Relaxed point defects in CaNiIn4 (Cmcm)

Each is one defect in a periodic cell, named by the atoms that it adds and removes. Nearby atoms may have rearranged, and its site needn't be the most stable one. Unless it was free, the lattice is the bulk crystal's, which may come from another functional.

One Ca vacancy (Ca7In32Ni8), relaxed in r2SCAN:
47
Lattice="-2.2008 8.3341 -7.3175 4.4016 -16.6682 0 -11.004 8.3341 0" pbc="T T T"
In -10.98 8.311 -7.264
In -6.632 8.305 -7.265
In -2.215 -5.193 -6.966
In -4.396 3.139 -6.973
In -11.01 11.467 -6.96
In -8.802 3.19 -6.926
In 0.003 -7.16 -5.488
Ni -0.059 -4.626 -5.488
Ni -4.412 -4.545 -5.488
Ca -6.604 -2.096 -5.488
Ca -2.237 -2.079 -5.488
In -6.611 1.178 -5.488
In -2.209 1.22 -5.488
Ni -6.546 3.714 -5.488
Ni -2.197 3.788 -5.488
Ca -4.37 6.236 -5.488
In -8.806 9.521 -5.488
In -8.802 3.19 -4.05
In -2.215 -5.193 -4.01
In -4.396 3.139 -4.004
In -11.01 11.467 -4.016
In -10.98 8.311 -3.713
In -6.632 8.305 -3.711
In -8.804 0.01 -3.638
In -4.401 0.006 -3.644
In 0.079 -3.077 -3.397
In -6.671 5.248 -3.384
In 2.201 -11.465 -3.264
In -4.401 -3.139 -3.268
Ca 0.01 -6.236 -1.863
In -8.802 7.122 -1.87
In 0 -9.543 -1.827
Ca -4.414 -6.25 -1.816
Ni -6.603 -3.778 -1.83
Ni -2.199 -3.766 -1.834
In -6.602 -1.212 -1.789
In -2.201 -1.209 -1.831
Ca -6.615 2.084 -1.843
Ca -2.191 2.099 -1.796
Ni -8.803 4.556 -1.829
Ni -4.4 4.568 -1.825
In 0.001 -3.131 -0.394
In -6.602 5.195 -0.391
In 2.279 -11.411 -0.262
In -4.471 -3.086 -0.275
In -2.201 -8.329 -0.015
In -11.005 8.344 -0.021

One Ni vacancy (Ca8In32Ni7), relaxed in r2SCAN:
47
Lattice="-2.2008 8.3341 -7.3175 4.4016 -16.6682 0 -11.004 8.3341 0" pbc="T T T"
In -4.405 -0.04 -7.305
In -10.972 8.332 -7.283
In -6.622 8.33 -7.242
In -2.182 -5.222 -6.952
In -8.802 3.132 -6.97
In -4.402 3.14 -6.966
In -11.031 11.446 -6.958
In 0.045 -7.123 -5.488
Ni -0.006 -4.557 -5.488
Ca -6.653 -2.063 -5.488
Ca -2.135 -2.062 -5.488
In -6.602 1.202 -5.488
In -2.239 1.202 -5.488
Ni -6.602 3.768 -5.488
Ni -2.191 3.767 -5.488
Ca -8.794 6.272 -5.488
Ca -4.413 6.264 -5.488
In -8.808 9.788 -5.488
In -2.182 -5.222 -4.024
In -8.802 3.132 -4.007
In -4.402 3.14 -4.01
In -11.031 11.446 -4.018
In -4.405 -0.04 -3.671
In -10.972 8.332 -3.693
In -6.622 8.33 -3.734
In 2.202 -8.349 -3.632
In -4.397 -3.186 -3.358
In 2.185 -11.481 -3.29
In 0.028 -3.16 -3.288
In -6.6 5.186 -3.285
Ni -6.576 -3.785 -1.862
Ni -2.219 -3.786 -1.865
In -8.785 7.116 -1.863
In -0.012 -9.556 -1.839
Ca -4.397 -6.274 -1.818
Ca -0.007 -6.3 -1.824
In -6.584 -1.218 -1.796
In -2.213 -1.221 -1.819
Ca -2.208 2.034 -1.834
Ca -6.598 2.06 -1.841
Ni -8.776 4.549 -1.797
Ni -4.419 4.548 -1.794
In 2.228 -11.494 -0.371
In -4.399 -3.148 -0.373
In -0.016 -3.147 -0.369
In -6.598 5.148 -0.301
In 0.001 -0.015 -0.027

One In vacancy (Ca8In31Ni8), relaxed in r2SCAN:
47
Lattice="-2.2008 8.3341 -7.3175 4.4016 -16.6682 0 -11.004 8.3341 0" pbc="T T T"
In -6.553 8.323 -7.313
In -2.205 -5.205 -6.965
In -8.795 3.134 -6.952
In -4.401 3.126 -6.963
In -11.009 11.465 -6.969
In 0.115 -7.168 -5.586
In -6.717 1.19 -5.584
Ni -4.403 -4.559 -5.482
Ni 0.007 -4.603 -5.511
Ca -6.598 -2.09 -5.486
Ca -2.204 -2.069 -5.495
In -2.209 1.221 -5.484
Ni -6.609 3.768 -5.478
Ni -2.205 3.793 -5.491
Ca -4.412 6.236 -5.478
Ca -8.794 6.28 -5.491
In -8.8 9.545 -5.485
In -2.178 -5.221 -4.031
In -4.436 3.123 -4.022
In -8.806 3.154 -3.988
In -11.003 11.476 -4.026
In -8.799 0 -3.685
In -4.402 0 -3.659
In -6.602 8.334 -3.659
In -0.004 0 -3.633
In 2.2 -11.476 -3.292
In 0.003 -3.154 -3.33
In -4.367 -3.123 -3.296
In -6.625 5.221 -3.286
In -0.003 -9.545 -1.833
Ca -0.009 -6.28 -1.826
Ca -4.391 -6.236 -1.84
Ni -6.598 -3.793 -1.827
Ni -2.194 -3.768 -1.839
In -6.594 -1.221 -1.833
Ca -6.599 2.069 -1.823
Ca -2.205 2.09 -1.831
Ni -8.811 4.603 -1.806
Ni -4.4 4.559 -1.835
In -2.086 -1.19 -1.734
In -8.919 7.168 -1.732
In -4.403 -3.126 -0.355
In -0.008 -3.134 -0.365
In -6.598 5.205 -0.353
In 2.206 -11.465 -0.348
In -2.25 -8.323 -0.005
In 2.201 -8.334 0
